Relaxed surfaces of Mg4Co7Ge (Amm2)

Miller indices refer to the conventional cell with roughly a = 7.9 Å, b = 4.9 Å, c = 8.5 Å. A slab's termination, or an adsorbate's site, needn't be the most stable one. Unless it was free, the lattice is the bulk crystal's, which may come from another functional.

A (001) slab (21 Co, 3 Ge and 12 Mg atoms, net moment 34 μB), relaxed in r2SCAN with the first 12 atoms held:
36
Lattice="4.8275 0 0 0 7.9788 0 0 0 25.5852" pbc="T T F"
Mg 0 2.527 11.412
Co 2.414 3.989 11.374
Mg 0 5.452 11.412
Co 1.195 0 12.087
Co 3.632 0 12.087
Co 2.414 2.007 12.749
Co 2.414 5.972 12.749
Co 1.194 3.989 13.504
Co 3.633 3.989 13.504
Ge 2.414 0 14.211
Mg 0 1.553 14.18
Mg 0 6.426 14.18
Mg 2.414 2.405 7.181
Mg 2.414 5.574 7.181
Co 0 3.989 7.338
Co 1.259 0 7.922
Co 3.569 0 7.922
Co 0 1.961 8.489
Co 0 6.018 8.489
Co 1.255 3.989 9.272
Co 3.573 3.989 9.272
Ge 0 0 10.01
Mg 2.414 1.555 9.974
Mg 2.414 6.424 9.974
Co 0 3.989 15.522
Mg 2.414 2.512 15.608
Mg 2.414 5.467 15.608
Co 1.208 0 16.319
Co 3.619 0 16.319
Co 0 2.029 17.05
Co 0 5.95 17.05
Co 1.236 3.989 17.593
Co 3.591 3.989 17.593
Mg 2.414 1.603 18.399
Mg 2.414 6.376 18.399
Ge 0 0 18.53

A (100) slab (14 Co, 2 Ge and 8 Mg atoms, net moment 22.4 μB), relaxed in r2SCAN with the first 8 atoms held:
24
Lattice="4.8566 0 0 -2.4573 4.189 0 0 0 28.7251" pbc="T T F"
Co 4.822 0.02 11.58
Mg 2.406 1.404 12.034
Co -0.004 1.407 13.586
Ge -1.224 3.483 13.586
Co 1.184 3.481 13.586
Mg 2.406 1.404 15.139
Co 4.822 0.02 15.593
Mg 0.004 2.779 16.113
Mg 2.404 1.405 7.159
Co 4.844 0.007 7.791
Mg -0.026 2.797 8.109
Co 1.239 0.723 9.606
Co 3.603 0.718 9.612
Co 2.403 2.754 9.606
Mg 0.008 2.777 11.064
Co 1.239 0.703 17.577
Co 3.64 0.697 17.554
Co 2.42 2.764 17.577
Mg 0.007 2.778 19.044
Co 4.85 0.004 19.542
Mg 2.432 1.389 20.091
Co 0.034 1.382 21.443
Co 1.225 3.46 21.443
Ge -1.198 3.468 21.683

A (011) slab (21 Co, 3 Ge and 12 Mg atoms, net moment 34.3 μB), relaxed in r2SCAN with the first 12 atoms held:
36
Lattice="4.8566 0 0 0 7.9788 0 0 0 25.5181" pbc="T T F"
Co 0.004 0 11.349
Mg 2.451 1.553 11.352
Mg 2.451 6.426 11.352
Co 1.228 3.989 12.052
Co 3.63 3.989 12.053
Co 0.035 2.007 12.736
Co 0.035 5.972 12.736
Co 1.215 0 13.464
Ge 3.623 0 13.462
Mg 2.395 2.527 14.166
Co 4.843 3.989 14.169
Mg 2.395 5.452 14.166
Mg 0.037 1.611 7.105
Mg 0.037 6.368 7.105
Co 2.52 0 7.22
Co 3.668 3.989 7.941
Co 1.184 3.989 7.974
Co 2.481 2.008 8.443
Co 2.481 5.971 8.443
Ge 1.223 0 9.277
Co 3.682 0 9.293
Mg 4.841 2.513 9.973
Co 2.423 3.989 10.02
Mg 4.841 5.466 9.973
Co 2.387 0 15.545
Mg 4.848 1.537 15.54
Mg 4.848 6.442 15.54
Co 1.111 3.989 16.205
Co 3.613 3.989 16.234
Co 2.419 1.971 16.969
Co 2.419 6.007 16.969
Co 3.59 0 17.601
Ge 1.132 0 17.772
Co 2.382 3.989 18.163
Mg 4.801 2.484 18.299
Mg 4.801 5.495 18.299

A (101) slab (28 Co, 4 Ge and 16 Mg atoms, net moment 45.9 μB), relaxed in r2SCAN with the first 18 atoms held:
48
Lattice="4.8275 0 0 0 11.6061 0 0 0 25.6217" pbc="T T F"
Mg 0 5.798 10.83
Ge 2.414 2.028 10.919
Co 2.414 4.469 11.372
Co 0 10.256 11.354
Co 2.414 6.831 11.866
Mg 0 3.118 12.025
Co 1.219 0.51 12.356
Co 3.609 0.51 12.356
Mg 2.414 9.529 12.667
Mg 0 7.809 12.954
Co 1.194 5.284 13.33
Co 3.633 5.284 13.33
Mg 2.414 2.738 13.728
Ge 0 10.574 13.816
Co 0 1.409 14.269
Co 2.414 7.195 14.252
Co 0 3.77 14.763
Mg 2.414 0.058 14.922
Mg 0 2.416 7.298
Co 1.227 11.509 7.636
Co 3.601 11.509 7.636
Mg 2.414 8.971 7.846
Ge 0 5.239 8.062
Co 2.414 1.707 8.505
Co 0 7.589 8.575
Co 0 9.948 8.855
Mg 2.414 6.145 9.074
Co 1.193 3.607 9.447
Co 3.634 3.607 9.447
Mg 0 0.996 9.813
Mg 2.414 10.871 10.078
Co 1.239 8.371 10.398
Co 3.588 8.371 10.398
Co 1.183 9.018 15.253
Co 3.644 9.018 15.253
Mg 0 6.461 15.557
Mg 2.414 4.754 15.825
Co 1.219 2.186 16.241
Co 3.608 2.186 16.241
Mg 0 11.314 16.766
Ge 2.414 7.536 16.852
Co 2.414 9.978 17.034
Co 0 4.067 17.082
Co 2.414 0.671 17.511
Mg 0 8.503 17.828
Co 1.173 5.846 18.037
Co 3.655 5.846 18.037
Mg 2.414 3.375 18.391
